Relaxed structures: FeSi

The amount of Sn in FeSi was varied, by putting it in place of one Fe atom in cells of 32, 16 and 8 atoms. In each cell the atoms and the lattice relaxed.

Sn substituting for Fe in FeSi (Pm-3m), 6.25% Sn, spin-polarized, relaxed in r2SCAN (our DFT code):
{"group": "Fm-3m", "cell": {"a": 11.105}, "sites": [["Fe", "4b", 0, 0, 0.5], ["Fe", "8c", 0.25, 0.25, 0.25], ["Fe", "24d", 0, 0.25, 0.25], ["Fe", "24e", 0, 0, 0.2493], ["Si", "32f", 0.1236, 0.1236, 0.3764], ["Si", "32f", 0.1346, 0.1346, 0.1346], ["Sn", "4a", 0, 0, 0]]}

Sn substituting for Fe in FeSi (Pm-3m), 6.25% Sn, spin-polarized, relaxed in PBEsol (our DFT code):
{"group": "Fm-3m", "cell": {"a": 11.119}, "sites": [["Fe", "4b", 0, 0, 0.5], ["Fe", "8c", 0.25, 0.25, 0.25], ["Fe", "24d", 0, 0.25, 0.25], ["Fe", "24e", 0, 0, 0.2495], ["Si", "32f", 0.123, 0.123, 0.377], ["Si", "32f", 0.1343, 0.1343, 0.1343], ["Sn", "4a", 0, 0, 0]]}

Sn substituting for Fe in FeSi (Pm-3m), 12.5% Sn, spin-polarized, relaxed in r2SCAN (our DFT code):
{"group": "Pm-3m", "cell": {"a": 5.696}, "sites": [["Fe", "1b", 0.5, 0.5, 0.5], ["Fe", "3c", 0, 0.5, 0.5], ["Fe", "3d", 0, 0, 0.5], ["Si", "8g", 0.2695, 0.2695, 0.2695], ["Sn", "1a", 0, 0, 0]]}

Sn substituting for Fe in FeSi (Pm-3m), 12.5% Sn, spin-polarized, relaxed in PBEsol (our DFT code):
{"group": "Pm-3m", "cell": {"a": 5.66}, "sites": [["Fe", "1b", 0.5, 0.5, 0.5], ["Fe", "3c", 0, 0.5, 0.5], ["Fe", "3d", 0, 0, 0.5], ["Si", "8g", 0.2666, 0.2666, 0.2666], ["Sn", "1a", 0, 0, 0]]}

Sn substituting for Fe in FeSi (Pm-3m), 25% Sn, relaxed in r2SCAN (our DFT code):
{"group": "R3m", "cell": {"a": 7.828, "c": 5.952}, "sites": [["Fe", "9b", 0.0249, 0.5125, 0.0524], ["Si", "3a", 0, 0, 0.2154], ["Si", "9b", 0.0373, 0.5186, 0.6577], ["Sn", "3a", 0, 0, 0.6666]]}

Sn substituting for Fe in FeSi (Pm-3m), 25% Sn, relaxed in PBEsol (our DFT code):
{"group": "R3m", "cell": {"a": 7.818, "c": 5.913}, "sites": [["Fe", "9b", 0.0248, 0.5124, 0.0597], ["Si", "3a", 0, 0, 0.2198], ["Si", "9b", 0.0371, 0.5185, 0.6602], ["Sn", "3a", 0, 0, 0.6702]]}

Sn substituting for Fe in FeSi (Pm-3m), 25% Sn, relaxed in LDA (GPAW):
{"group": "R3m", "cell": {"a": 7.749, "c": 5.897}, "sites": [["Fe", "9b", 0.0242, 0.5121, 0.0601], ["Si", "3a", 0, 0, 0.221], ["Si", "9b", 0.0384, 0.5192, 0.6603], ["Sn", "3a", 0, 0, 0.6677]]}

Sn substituting for Fe in FeSi (Pm-3m), 25% Sn, relaxed in HSE06 (our DFT code):
{"group": "R3m", "cell": {"a": 7.789, "c": 5.902}, "sites": [["Fe", "9b", 0.0244, 0.5122, 0.0525], ["Si", "3a", 0, 0, 0.2166], ["Si", "9b", 0.0385, 0.5193, 0.6566], ["Sn", "3a", 0, 0, 0.6684]]}
